Relaxed structures from a DFT study of O2 adsorbed on fluorinated bixbyite Y2O3(111), with 3.1 bridging F per nm²

They can include metastable forms and reference structures, such as a clean host or a free molecule. Learned potentials proposed many of the starting structures, and made any amorphous part.

A slab (F12O68Y48, net moment 2 μB), relaxed in r2SCAN+rVV10 with the first 43 atoms held:
128
Lattice="14.9658 0 0 -7.4829 12.9608 0 0 0 26" pbc="T T F"
F 4.047 0.017 5.001
F 12.923 3.493 5
F 5.474 9.456 5.006
F 0.049 6.609 5.212
F -1.782 9.61 5.212
F 1.732 9.696 5.212
O 3.622 6.319 5.573
O -3.82 6.661 5.574
O 0.197 12.935 5.573
O 10.936 0.109 5.799
O 9.258 3.16 5.781
O 2.113 3.43 5.799
O 5.593 3.358 5.781
O 7.597 6.435 5.781
O 9.4 9.412 5.8
Y -1.974 5.538 6.064
Y 3.67 8.479 6.064
Y -1.698 11.896 6.064
Y 3.773 2.04 6.223
Y 7.346 2.067 6.154
Y 11.31 2.242 6.223
Y 9.499 5.325 6.154
Y 5.602 5.561 6.154
Y 7.366 8.671 6.223
Y 0 8.637 6.348
Y 1.764 5.469 6.401
Y -3.626 8.694 6.401
Y 1.86 11.75 6.401
Y 0.272 2.369 6.498
Y -5.563 11.536 6.499
Y 5.291 12.004 6.497
O 1.866 0.789 6.745
O 13.347 1.215 6.743
O 7.237 10.947 6.746
O 5.519 0.789 7.097
O 11.52 4.381 7.097
O -0.263 4.499 7.071
O 5.409 7.783 7.095
O 3.713 10.479 7.072
O -3.451 10.934 7.072
O -1.658 7.551 7.281
O 1.77 7.746 7.28
O -0.112 10.617 7.281
O 7.582 2.316 8.3
O 5.701 5.231 8.299
O 9.166 5.405 8.3
O 11.039 1.946 8.461
O 3.652 2.423 8.461
O 7.759 8.583 8.46
O 2.038 5.148 8.616
O -4.04 8.617 8.617
O 2.001 12.147 8.617
O 0.249 2.142 8.718
O -5.75 11.669 8.719
O 5.499 12.101 8.718
Y 2.117 0.932 9.097
Y 13.097 1.363 9.096
Y 7.233 10.657 9.097
Y 5.635 1.334 9.188
Y 10.99 4.208 9.188
Y 5.825 7.409 9.186
Y 0.004 4.322 9.299
Y 7.483 4.317 9.347
Y -3.74 10.792 9.298
Y 3.734 10.799 9.299
Y 9.146 1.224 9.457
Y 3.973 4.422 9.457
Y 1.876 7.277 9.509
Y 9.33 7.305 9.458
Y -2.113 7.694 9.509
Y 0.24 10.939 9.511
O -0.24 6.487 9.882
O 1.98 9.507 9.88
O -1.744 9.92 9.883
O 4.029 0.012 9.995
O 12.938 3.48 9.994
O 5.48 9.46 9.995
O 7.21 0.057 10.174
O 11.309 6.211 10.173
O 3.935 6.681 10.169
O 5.791 3.223 10.375
O 9.277 3.399 10.375
O 7.382 6.33 10.375
O 13.191 0.876 11.328
O 1.648 1.096 11.33
O 7.608 10.981 11.33
O 9.557 0.851 11.548
O 0.272 4.137 11.521
O 3.443 4.253 11.549
O 9.448 7.847 11.55
O -4.036 10.653 11.519
O 3.759 11.122 11.523
O 1.639 7.434 11.819
O -1.85 7.825 11.834
O 0.22 10.644 11.84
Y -0.235 6.259 12.119
Y 2.18 9.615 12.116
Y -1.946 10.035 12.114
Y -1.758 3.163 12.201
Y 5.621 9.853 12.202
Y -3.864 12.899 12.202
Y 7.482 12.959 12.257
Y 3.647 6.4 12.396
Y -3.759 6.597 12.401
Y 0.114 12.912 12.403
Y 11.307 0.15 12.55
Y 1.96 3.088 12.549
Y 9.363 3.065 12.525
Y 5.459 3.313 12.525
Y 7.627 6.571 12.525
Y 9.178 9.714 12.549
O -2.089 5.206 12.813
O 4.019 8.542 12.817
O -1.929 12.164 12.813
O 7.363 2.188 12.888
O 9.387 5.278 12.888
O 5.701 5.483 12.887
O 3.805 1.965 13.06
O 11.359 2.31 13.058
O 7.283 8.678 13.058
F -0.055 2.03 13.4
F 5.75 11.894 13.4
F -5.696 11.989 13.4
F 1.938 5.197 13.575
F -3.956 8.682 13.575
F 2.014 12.061 13.585
O 0 8.055 14.478
O 0.948 8.796 14.585

A slab (F12O68Y48, net moment 2 μB), relaxed in r2SCAN+rVV10 with the first 43 atoms held:
128
Lattice="14.9658 0 0 -7.4829 12.9608 0 0 0 26" pbc="T T F"
F 4.047 0.017 5.001
F 12.923 3.493 5
F 5.474 9.456 5.006
F 0.049 6.609 5.212
F -1.782 9.61 5.212
F 1.732 9.696 5.212
O 3.622 6.319 5.573
O -3.82 6.661 5.574
O 0.197 12.935 5.573
O 10.936 0.109 5.799
O 9.258 3.16 5.781
O 2.113 3.43 5.799
O 5.593 3.358 5.781
O 7.597 6.435 5.781
O 9.4 9.412 5.8
Y -1.974 5.538 6.064
Y 3.67 8.479 6.064
Y -1.698 11.896 6.064
Y 3.773 2.04 6.223
Y 7.346 2.067 6.154
Y 11.31 2.242 6.223
Y 9.499 5.325 6.154
Y 5.602 5.561 6.154
Y 7.366 8.671 6.223
Y 0 8.637 6.348
Y 1.764 5.469 6.401
Y -3.626 8.694 6.401
Y 1.86 11.75 6.401
Y 0.272 2.369 6.498
Y -5.563 11.536 6.499
Y 5.291 12.004 6.497
O 1.866 0.789 6.745
O 13.347 1.215 6.743
O 7.237 10.947 6.746
O 5.519 0.789 7.097
O 11.52 4.381 7.097
O -0.263 4.499 7.071
O 5.409 7.783 7.095
O 3.713 10.479 7.072
O -3.451 10.934 7.072
O -1.658 7.551 7.281
O 1.77 7.746 7.28
O -0.112 10.617 7.281
O 7.581 2.316 8.3
O 5.699 5.232 8.299
O 9.166 5.404 8.299
O 11.04 1.946 8.46
O 3.651 2.423 8.461
O 7.757 8.583 8.46
O 2.037 5.15 8.617
O -4.04 8.618 8.617
O 2.002 12.147 8.616
O 0.25 2.142 8.718
O -5.749 11.668 8.719
O 5.5 12.102 8.717
Y 2.118 0.932 9.097
Y 13.097 1.363 9.096
Y 7.233 10.657 9.097
Y 5.635 1.334 9.188
Y 10.99 4.21 9.188
Y 5.823 7.409 9.188
Y 0.003 4.321 9.298
Y 7.482 4.318 9.348
Y -3.741 10.792 9.3
Y 3.736 10.8 9.297
Y 9.147 1.226 9.455
Y 3.972 4.422 9.457
Y 1.873 7.278 9.509
Y 9.327 7.304 9.458
Y -2.116 7.696 9.51
Y 0.243 10.942 9.508
O -0.242 6.488 9.883
O 1.982 9.505 9.881
O -1.74 9.922 9.88
O 4.029 0.009 9.995
O 12.939 3.48 9.993
O 5.479 9.462 9.992
O 7.211 0.058 10.172
O 11.309 6.213 10.171
O 3.928 6.684 10.172
O 5.79 3.223 10.375
O 9.277 3.398 10.372
O 7.379 6.33 10.376
O 13.191 0.877 11.328
O 1.65 1.094 11.329
O 7.608 10.984 11.326
O 9.559 0.853 11.545
O 0.273 4.138 11.52
O 3.443 4.252 11.547
O 9.444 7.847 11.546
O -4.029 10.647 11.525
O 3.76 11.125 11.519
O 1.626 7.441 11.84
O -1.853 7.831 11.845
O 0.227 10.649 11.839
Y -0.244 6.257 12.112
Y 2.185 9.618 12.11
Y -1.932 10.043 12.107
Y -1.758 3.161 12.2
Y 5.621 9.855 12.198
Y -3.864 12.898 12.203
Y -7.483 12.958 12.256
Y 3.646 6.399 12.402
Y -3.764 6.598 12.403
Y 0.117 12.918 12.402
Y 11.309 0.152 12.549
Y 1.961 3.087 12.549
Y 9.365 3.065 12.522
Y 5.458 3.314 12.525
Y 7.624 6.571 12.534
Y 9.178 9.711 12.549
O -2.093 5.204 12.809
O 4.021 8.542 12.809
O -1.925 12.17 12.809
O 7.365 2.191 12.887
O 9.39 5.274 12.878
O 5.696 5.483 12.887
O 3.806 1.963 13.059
O 11.36 2.31 13.058
O 7.28 8.682 13.053
F -0.055 2.03 13.399
F 5.749 11.895 13.399
F -5.695 11.988 13.399
F 1.953 5.182 13.581
F -4.005 8.648 13.604
F 2.016 12.065 13.584
O 7.885 6.596 15.357
O 8.764 7.249 15.861

A slab (F12O68Y48, net moment 2 μB), relaxed in r2SCAN+rVV10 with the first 43 atoms held:
128
Lattice="14.9658 0 0 -7.4829 12.9608 0 0 0 26" pbc="T T F"
F 4.047 0.017 5.001
F 12.923 3.493 5
F 5.474 9.456 5.006
F 0.049 6.609 5.212
F -1.782 9.61 5.212
F 1.732 9.696 5.212
O 3.622 6.319 5.573
O -3.82 6.661 5.574
O 0.197 12.935 5.573
O 10.936 0.109 5.799
O 9.258 3.16 5.781
O 2.113 3.43 5.799
O 5.593 3.358 5.781
O 7.597 6.435 5.781
O 9.4 9.412 5.8
Y -1.974 5.538 6.064
Y 3.67 8.479 6.064
Y -1.698 11.896 6.064
Y 3.773 2.04 6.223
Y 7.346 2.067 6.154
Y 11.31 2.242 6.223
Y 9.499 5.325 6.154
Y 5.602 5.561 6.154
Y 7.366 8.671 6.223
Y 0 8.637 6.348
Y 1.764 5.469 6.401
Y -3.626 8.694 6.401
Y 1.86 11.75 6.401
Y 0.272 2.369 6.498
Y -5.563 11.536 6.499
Y 5.291 12.004 6.497
O 1.866 0.789 6.745
O 13.347 1.215 6.743
O 7.237 10.947 6.746
O 5.519 0.789 7.097
O 11.52 4.381 7.097
O -0.263 4.499 7.071
O 5.409 7.783 7.095
O 3.713 10.479 7.072
O -3.451 10.934 7.072
O -1.658 7.551 7.281
O 1.77 7.746 7.28
O -0.112 10.617 7.281
O 7.582 2.315 8.3
O 5.699 5.232 8.3
O 9.164 5.404 8.299
O 11.039 1.945 8.461
O 3.651 2.423 8.461
O 7.757 8.583 8.46
O 2.038 5.15 8.617
O -4.042 8.617 8.617
O 2.001 12.147 8.617
O 0.25 2.143 8.718
O -5.749 11.669 8.719
O 5.5 12.101 8.718
Y 2.118 0.932 9.097
Y 13.098 1.363 9.096
Y 7.234 10.657 9.097
Y 5.634 1.335 9.188
Y 10.989 4.207 9.187
Y 5.823 7.41 9.187
Y 0.004 4.323 9.299
Y 7.482 4.317 9.347
Y -3.739 10.792 9.3
Y 3.736 10.8 9.298
Y 9.146 1.224 9.458
Y 3.972 4.423 9.457
Y 1.872 7.28 9.51
Y 9.328 7.304 9.457
Y -2.116 7.693 9.51
Y 0.238 10.939 9.509
O -0.238 6.488 9.88
O 1.982 9.507 9.883
O -1.743 9.92 9.882
O 4.03 0.011 9.995
O 12.938 3.48 9.995
O 5.481 9.461 9.994
O 7.209 0.057 10.173
O 11.303 6.208 10.17
O 3.929 6.685 10.173
O 5.79 3.224 10.375
O 9.275 3.398 10.375
O 7.38 6.331 10.375
O 13.191 0.877 11.329
O 1.649 1.095 11.329
O 7.61 10.981 11.33
O 0.271 4.14 11.522
O 3.443 4.254 11.548
O 9.447 7.848 11.549
O -4.034 10.652 11.521
O 3.764 11.125 11.518
O 9.557 0.85 11.55
O 1.627 7.445 11.839
O -1.862 7.82 11.82
O 0.221 10.647 11.834
Y -0.242 6.26 12.117
Y 2.183 9.625 12.114
Y -1.943 10.03 12.119
Y -1.758 3.161 12.201
Y 5.622 9.854 12.201
Y -3.863 12.898 12.202
Y -7.482 12.958 12.257
Y 3.644 6.403 12.402
Y -3.762 6.598 12.396
Y 0.112 12.913 12.402
Y 11.309 0.15 12.548
Y 1.961 3.089 12.549
Y 9.362 3.065 12.525
Y 5.458 3.315 12.525
Y 7.625 6.572 12.525
Y 9.18 9.715 12.549
O -2.092 5.205 12.816
O 4.018 8.545 12.813
O -1.928 12.163 12.814
O 7.362 2.188 12.888
O 9.383 5.277 12.887
O 5.698 5.486 12.888
O 3.806 1.965 13.058
O 11.359 2.31 13.058
O 7.284 8.679 13.06
F -0.055 2.03 13.4
F 5.75 11.895 13.4
F -5.695 11.989 13.4
F 1.951 5.185 13.581
F -3.95 8.679 13.576
F 2.017 12.037 13.574
O -0.514 8.941 14.477
O -0.33 7.751 14.583
